Relaxed structures from a DFT study of Al on Ti's site in a stack of amorphous Al2O3 between TiN(001) electrodes

They can include metastable forms and reference structures, such as a clean host or a free molecule. Learned potentials proposed many of the starting structures, and made any amorphous part.

A periodic cell (Al69N65O102Ti64), relaxed in r2SCAN:
300
Lattice="10.79 0 0 0 10.79 0 0.0712 -0.8978 25.9764" pbc="T T T"
Ti 6.303 2.3 0.002
N 8.288 2.713 0.043
Ti 10.273 3.104 0.028
Ti 1.2 5.693 0.03
N 0.83 7.702 0.028
N 9.115 9.347 0.045
N 6.67 0.22 0.057
Ti 8.697 0.611 0.068
Ti 2.061 1.443 0.092
Ti 5.501 6.498 0.07
N 7.476 6.903 0.085
Ti 9.5 7.317 0.055
Ti 2.901 8.154 0.101
Ti 7.108 8.98 0.142
Ti 0.346 9.703 0.123
Ti 4.63 10.624 0.099
Ti 1.655 3.558 2.049
Ti 3.319 6.04 2.017
Ti 10.79 1.07 2.106
N 2.07 1.48 2.11
Ti 4.137 1.898 2.073
N 6.224 2.313 2.079
N 10.373 3.141 2.089
N 3.735 3.971 2.051
Ti 5.812 4.387 2.114
N 7.882 4.795 2.112
Ti 9.951 5.208 2.088
N 1.245 5.627 2.076
N 5.4 6.462 2.116
N 9.547 7.282 2.145
Ti 0.844 7.692 2.132
N 2.905 8.118 2.129
Ti 4.978 8.543 2.094
N 7.057 8.951 2.14
Ti 2.489 10.188 2.098
N 4.567 10.616 2.122
Ti 6.651 0.245 2.163
N 8.722 0.647 2.151
Ti 8.306 2.729 2.154
Ti 7.47 6.864 2.157
Ti 9.141 9.347 2.182
N 0.42 9.771 2.157
N 10.789 1.065 4.228
Ti 2.071 1.488 4.193
N 4.157 1.9 4.212
Ti 6.228 2.309 4.189
N 8.293 2.721 4.233
Ti 10.374 3.142 4.205
N 1.66 3.556 4.197
Ti 3.734 3.974 4.211
N 5.81 4.378 4.213
N 9.96 5.21 4.207
Ti 1.257 5.624 4.217
N 3.319 6.043 4.201
Ti 5.381 6.458 4.211
Ti 2.915 8.109 4.212
N 4.981 8.533 4.208
Ti 0.421 9.778 4.246
N 2.49 10.193 4.214
Ti 4.556 10.612 4.221
N 6.642 0.243 4.26
Ti 8.725 0.656 4.275
Ti 7.88 4.793 4.254
N 7.472 6.872 4.254
Ti 9.547 7.273 4.266
N 0.828 7.698 4.256
Ti 7.051 8.951 4.27
N 9.13 9.363 4.282
N 4.557 -0.181 6.312
Ti 6.64 0.221 6.344
N 2.076 1.481 6.303
Ti 4.146 1.908 6.324
Ti 8.308 2.716 6.315
Ti 1.664 3.565 6.337
N 3.729 3.966 6.291
Ti 5.786 4.372 6.303
N 7.886 4.8 6.333
Ti 9.983 5.228 6.323
N 1.248 5.629 6.327
N 5.391 6.453 6.32
N 2.901 8.113 6.338
Ti 4.963 8.528 6.328
N 7.052 8.953 6.344
Ti 2.477 10.194 6.333
N 8.716 0.649 6.373
Ti 10.794 1.063 6.355
N 6.226 2.303 6.4
N 10.374 3.143 6.35
Ti 3.319 6.025 6.374
Ti 7.47 6.894 6.371
N 9.546 7.287 6.37
Ti 0.83 7.697 6.375
Ti 9.139 9.361 6.38
N 0.415 9.776 6.35
Ti 4.489 -0.263 8.338
Ti 1.982 1.435 8.338
Ti 3.8 3.981 8.319
Ti 7.909 4.753 8.342
Ti 5.394 6.492 8.348
Ti 8.816 0.726 8.406
Al 6.258 2.361 8.422
Ti 10.321 3.181 8.432
N 5.827 4.324 8.419
N 9.948 5.229 8.426
Ti 1.192 5.641 8.36
Ti 9.554 7.226 8.386
Ti 2.955 8.163 8.414
Ti 6.982 8.922 8.363
Ti 0.46 9.793 8.383
N 6.621 0.292 8.527
N 10.789 1.071 8.52
N 4.202 1.906 8.493
N 8.249 2.721 8.467
N 1.653 3.571 8.507
N 4.976 8.534 8.459
N 2.473 10.203 8.479
N 3.358 6.03 8.593
N 7.464 6.859 8.614
N 9.133 9.348 8.593
N 0.815 7.686 8.671
Al 6.581 0.328 10.402
Al 4.125 1.891 10.409
O 6.111 2.241 10.386
Al 1.634 3.542 10.436
O 3.532 3.889 10.449
O 4.656 -0.056 10.47
O 2.204 1.607 10.461
O 10.599 3.563 10.524
Al 3.545 5.855 10.505
Al 7.218 6.815 10.507
O 7.208 8.836 10.516
O 8.522 0.346 10.594
O 7.871 5.007 10.624
O 5.406 6.412 10.623
O 2.809 8.117 10.562
Al 9.135 9.322 10.575
O 0.286 9.611 10.617
O 1.575 5.764 10.747
Al 0.918 7.787 10.689
O 9.652 7.492 10.878
Al 1.224 0.242 11.175
Al 6.823 3.651 11.283
Al 3.773 9.385 11.365
Al 9.361 4.344 11.456
O 8.334 2.893 11.934
O 10.725 1.13 12.037
Al 8.909 1.196 12.119
O 6.636 0.067 12.189
O 4.381 1.916 12.218
O 1.675 3.441 12.239
O 2.475 10.303 12.224
O 3.576 6.015 12.322
Al 6.859 9.014 12.329
O 7.264 7.104 12.37
O 5.056 8.621 12.418
Al 5.346 6.457 12.527
O 8.728 9.178 12.543
O 5.96 4.58 12.555
Al 1.829 5.887 12.558
Al 9.176 7.271 12.746
O 0.955 7.51 12.66
O 9.752 5.451 12.841
Al 3.122 2.782 12.979
Al 0.606 2.292 13.131
Al 5.54 0.958 13.216
O 8.876 0.647 13.847
O 2.066 1.611 13.832
O 1.478 5.035 14.035
Al 2.674 -0.162 14.091
O 4.494 -0.088 14.11
O 6.398 2.161 14.08
Al 5.714 3.706 14.058
O 10.123 2.954 14.154
O 3.916 3.662 14.269
O 5.193 7.001 14.286
Al 1.306 8.285 14.255
O 2.975 8.767 14.337
Al 8.607 9.689 14.349
Al 4.774 8.82 14.371
Al 10.592 4.682 14.472
O 6.781 9.416 14.498
O 9.303 7.973 14.576
O 0.789 9.979 14.659
Al 9.099 1.69 15.267
O 6.265 4.748 15.38
Al 2.62 4.082 15.463
O 9.406 5.458 15.544
O 0.875 7.169 15.547
Al 4.934 5.954 15.622
O 3.209 5.667 15.935
O 2.681 0.471 15.959
O 0.923 3.954 16.04
O 8.383 -0.128 16.139
Al 9.951 7.139 16.114
Al 0.969 0.085 16.15
Al 7.933 4.721 16.179
Al 6.44 10.085 16.237
O 8.115 2.885 16.279
O 4.909 9.073 16.278
O 10.571 1.426 16.358
O 5.801 1.012 16.627
Al 4.012 1.324 16.75
O 3.464 3.049 16.855
Al 1.819 6.25 16.931
O 5.177 6.537 17.235
O 9.868 8.607 17.238
Al 0.35 2.877 17.27
Al 6.813 2.255 17.41
Al 4.202 8.019 17.528
O 7.75 5.716 17.557
O 2.447 7.818 17.632
O 1.067 -0.598 17.798
O 0.185 6.545 17.757
O 7.053 9.427 17.843
Al 8.777 9.884 17.768
O 6.006 3.653 18.121
Al 0.737 8.396 18.109
Al 6.193 5.452 18.214
O 1.933 4.958 18.273
O 3.828 0.738 18.39
O 1.526 2.2 18.401
O 10.066 3.771 18.372
Al 2.851 3.483 18.581
Al 2.083 0.546 18.676
O 7.899 1.489 18.696
Al 0.216 5.274 19.081
O 4.761 8.098 19.198
Al 8.915 2.837 19.347
Al 6.307 8.89 19.36
O 9.269 9.961 19.514
O 5.464 5.507 19.817
O 0.475 8.322 19.872
O 9.639 6.168 20.023
O 5.73 1.909 20.078
O 3.738 3.318 20.097
O 7.755 3.881 20.132
O 5.758 -0.476 20.175
Al 4.321 0.737 20.208
Al 6.987 0.783 20.195
Al 5.697 3.682 20.154
O 7.541 7.987 20.179
Al 9.432 8.009 20.242
O 2.478 0.231 20.28
O 10.012 1.945 20.416
Al 4.501 6.842 20.514
O 0.911 4.472 20.6
O 2.774 6.729 20.688
Al 9.655 0.245 20.929
Al 8.651 5.114 21.049
Al 1.711 8.04 21.143
Al 0.2 3.057 21.484
O 7.983 0.369 21.575
Al 1.649 5.417 21.938
O 5.355 7.558 21.878
O 0.168 0.038 22.026
Al 2.022 0.377 21.977
O 3.99 1.108 21.985
O 1.727 2.317 22.044
Al 3.773 3.094 22.032
O 5.565 3.7 21.982
Al 7.272 7.688 21.974
O 9.162 8.193 22.001
O 9.663 4.091 22.067
O 7.486 5.907 22.064
O 2.377 9.318 22.101
O 0.82 6.946 22.228
O 3.224 4.831 22.45
Al 6.602 4.671 23.064
Al 10.345 7.667 23.227
Al 7.404 -0.197 23.28
O 6.83 8.832 23.329
O 0.953 4.415 23.57
Al 5.061 8.165 23.598
Al 4.424 0.885 23.792
O 6.211 0.972 23.836
O 3.563 2.645 23.848
Al 9.792 4.49 23.848
Al 10.725 0.131 23.885
O 1.982 0.356 23.862
O 10.677 2.019 23.932
Al 1.621 2.649 23.915
Al 3.727 5.632 23.922
O 5.481 5.699 23.948
O 3.306 7.398 23.86
Al 2.455 9.199 23.908
O 4.29 9.783 23.908
O 8.965 -0.223 24.02
O 7.97 4.043 23.988
O 9.652 6.29 24.011
O 0.505 8.98 24.005
N 3.379 5.166 25.717
N 4.231 0.976 25.841
N 10.013 4.293 25.835
N 5.131 7.708 25.81
N 10.854 0.142 25.934
N 1.727 2.653 25.863
N 5.882 3.488 25.94
N 2.537 9.273 25.903
Ti 3.888 3.063 25.958
Ti 7.886 3.88 25.963
